Relaxed structures: I4/mcm Hf2Si(211) on R-3m RbSmS2(0001)

2 cells of Hf2Si(211) on 6 of RbSmS2(0001), with [01-1] along [1-210]; the film is strained by +3.4% and −0.7% in the plane and −0.6% along its normal. The learned potential PET-MAD placed the film on the substrate, for up to three pairs of terminations. DFT then relaxed up to 6 Å on each side of the interface, with the rest of the substrate held and the rest of the film rigid, and the same atoms of each slab alone.

The interface (40 Hf, 18 Rb, 36 S, 20 Si and 18 Sm atoms), relaxed in r2SCAN+rVV10:
132
Lattice="-8.2766 0 0 -2.0691 -10.7516 0 0 0 50.4" pbc="T T F"
Rb -8.308 -7.187 6.967
Rb -2.1 -3.603 6.967
Rb -4.17 -0.019 6.967
S -6.225 -8.371 8.985
S -2.061 -8.356 9.022
S -8.295 -4.787 8.985
S -4.13 -4.772 9.022
S -6.199 -1.188 9.022
S -2.087 -1.204 8.985
Sm -4.125 -9.551 10.407
Sm -6.194 -5.967 10.407
Sm -8.263 -2.383 10.407
Sm -8.303 -9.57 10.461
Sm -2.095 -5.986 10.461
Sm -4.164 -2.402 10.461
S -6.194 -10.741 11.883
S -8.263 -7.157 11.883
S -4.157 -7.176 11.879
S -6.226 -3.592 11.879
S -2.055 -3.574 11.883
S -0.019 -0.009 11.879
Rb -6.207 -8.362 14.177
Rb -2.069 -8.362 14.177
Rb -8.277 -4.779 14.177
Rb -4.138 -4.779 14.177
Rb -6.207 -1.195 14.177
Rb -2.069 -1.195 14.177
S -8.277 -9.557 16.487
S -4.138 -9.557 16.487
S -6.207 -5.973 16.487
S -2.069 -5.973 16.487
S -8.277 -2.389 16.487
S -4.138 -2.389 16.487
Sm -8.277 -7.168 17.993
Sm -4.138 -7.168 17.993
Sm -6.207 -3.584 17.993
Sm -2.069 -3.584 17.993
Sm -4.138 0 17.993
Sm 0 0 17.993
S -6.207 -8.362 19.499
S -2.069 -8.362 19.499
S -8.277 -4.779 19.499
S -4.138 -4.779 19.499
S -6.207 -1.195 19.499
S -2.069 -1.195 19.499
Rb -8.277 -9.557 21.809
Rb -4.138 -9.557 21.809
Rb -6.207 -5.973 21.809
Rb -2.069 -5.973 21.809
Rb -8.277 -2.389 21.809
Rb -4.138 -2.389 21.809
S -10.329 -10.744 24.084
S -8.286 -7.175 24.071
S -4.136 -7.153 24.086
S -6.202 -3.565 24.086
S -2.099 -3.587 24.073
S -4.164 -0.003 24.085
Sm -2.086 -8.367 25.608
Sm -6.2 -8.345 25.583
Sm -8.275 -4.763 25.566
Sm -4.181 -4.781 25.627
Sm -6.234 -1.198 25.645
Sm -2.06 -1.183 25.566
S -4.14 -9.553 27.034
S -2.08 -5.956 27.036
S -8.262 -9.542 27.104
S -6.252 -5.975 27.08
S -8.308 -2.401 27.052
S -4.131 -2.366 27.09
Rb -6.076 -10.695 29.147
Rb -2.083 -3.599 29.13
Rb -8.421 -7.139 29.15
Si -3.025 -6.571 32.089
Si -2.002 -1.216 32.098
Hf -8.253 -9.782 32.508
Hf -7.201 -4.385 32.485
Hf -5.653 -7.408 32.715
Hf -4.614 -2.046 32.739
Hf -3.106 -9.233 32.794
Hf -2.055 -3.866 32.854
Hf -8.806 -6.815 33.157
Hf -7.784 -1.451 33.157
Si -5.628 -10.218 33.261
Si -4.585 -4.839 33.26
Si -7.231 -8.539 34.666
Si -6.199 -3.163 34.669
Hf -3.086 -6.566 34.884
Hf -2.054 -1.19 34.886
Hf -9.783 -9.546 35.204
Hf -8.735 -4.171 35.219
Hf -6.254 -5.935 35.291
Hf -5.225 -0.556 35.297
Hf -4.672 -8.924 35.614
Hf -3.64 -3.549 35.623
Si -8.799 -6.94 35.909
Si -7.767 -1.562 35.91
Si -3.134 -10.677 37.166
Si -2.099 -5.301 37.166
Hf -7.263 -8.692 37.411
Hf -6.228 -3.316 37.411
Hf -4.651 -6.273 37.731
Hf -3.616 -0.897 37.731
Hf -2.15 -8.079 37.86
Hf -1.116 -2.703 37.86
Hf -7.822 -5.662 38.178
Hf -6.787 -0.286 38.178
Si -4.703 -9.05 38.423
Si -3.669 -3.674 38.423
Si -6.272 -7.423 39.681
Si -5.238 -2.048 39.681
Hf -2.123 -5.415 39.978
Hf -1.088 -0.039 39.978
Hf -8.828 -8.41 40.295
Hf -7.793 -3.034 40.295
Hf -6.332 -10.199 40.393
Hf -5.298 -4.823 40.393
Hf -3.701 -7.77 40.695
Hf -2.667 -2.394 40.695
Si -7.84 -5.823 40.928
Si -6.805 -0.447 40.928
Si -2.224 -9.509 42.34
Si -1.189 -4.133 42.34
Hf -6.272 -7.566 42.436
Hf -5.238 -2.19 42.436
Hf -4.747 -10.487 42.787
Hf -9.463 -6.963 42.828
Hf -3.712 -5.111 42.787
Hf -8.428 -1.587 42.828
Hf -7.917 -9.947 43.108
Hf -6.882 -4.571 43.108
Si -3.743 -7.819 43.48
Si -2.709 -2.444 43.48

The strained slab of I4/mcm Hf2Si(211) alone (40 Hf and 20 Si atoms), relaxed in r2SCAN+rVV10:
60
Lattice="-8.2766 0 0 -2.0691 -10.7516 0 0 0 25.6" pbc="T T F"
Si -3.051 -6.567 7.103
Si -2.017 -1.191 7.103
Hf -8.255 -9.765 7.491
Hf -7.221 -4.389 7.491
Hf -5.669 -7.404 7.729
Hf -4.635 -2.028 7.729
Hf -3.124 -9.23 7.81
Hf -2.09 -3.854 7.81
Hf -8.828 -6.809 8.164
Hf -7.794 -1.433 8.164
Si -5.64 -10.21 8.274
Si -4.605 -4.835 8.274
Si -7.252 -8.533 9.67
Si -6.217 -3.157 9.67
Hf -3.105 -6.561 9.893
Hf -2.071 -1.185 9.893
Hf -9.798 -9.54 10.209
Hf -8.764 -4.165 10.209
Hf -6.275 -5.926 10.298
Hf -5.24 -0.55 10.298
Hf -4.689 -8.919 10.623
Hf -3.655 -3.543 10.623
Si -8.818 -6.935 10.914
Si -7.783 -1.559 10.914
Si -3.151 -10.672 12.17
Si -2.117 -5.296 12.17
Hf -7.28 -8.687 12.415
Hf -6.246 -3.311 12.415
Hf -4.668 -6.268 12.735
Hf -3.633 -0.892 12.735
Hf -2.167 -8.074 12.863
Hf -1.133 -2.698 12.863
Hf -7.839 -5.657 13.182
Hf -6.804 -0.281 13.182
Si -4.72 -9.045 13.427
Si -3.686 -3.669 13.427
Si -6.29 -7.419 14.685
Si -5.255 -2.043 14.685
Hf -2.14 -5.41 14.982
Hf -1.105 -0.034 14.982
Hf -8.845 -8.405 15.299
Hf -7.81 -3.029 15.299
Hf -6.349 -10.194 15.397
Hf -5.315 -4.818 15.397
Hf -3.718 -7.765 15.699
Hf -2.684 -2.39 15.699
Si -7.857 -5.818 15.932
Si -6.822 -0.442 15.932
Si -2.241 -9.504 17.344
Si -1.206 -4.128 17.344
Hf -6.29 -7.561 17.44
Hf -5.255 -2.185 17.44
Hf -4.764 -10.482 17.791
Hf -9.48 -6.958 17.832
Hf -3.729 -5.106 17.791
Hf -8.445 -1.582 17.832
Hf -7.934 -9.942 18.112
Hf -6.899 -4.566 18.112
Si -3.76 -7.815 18.483
Si -2.726 -2.439 18.483
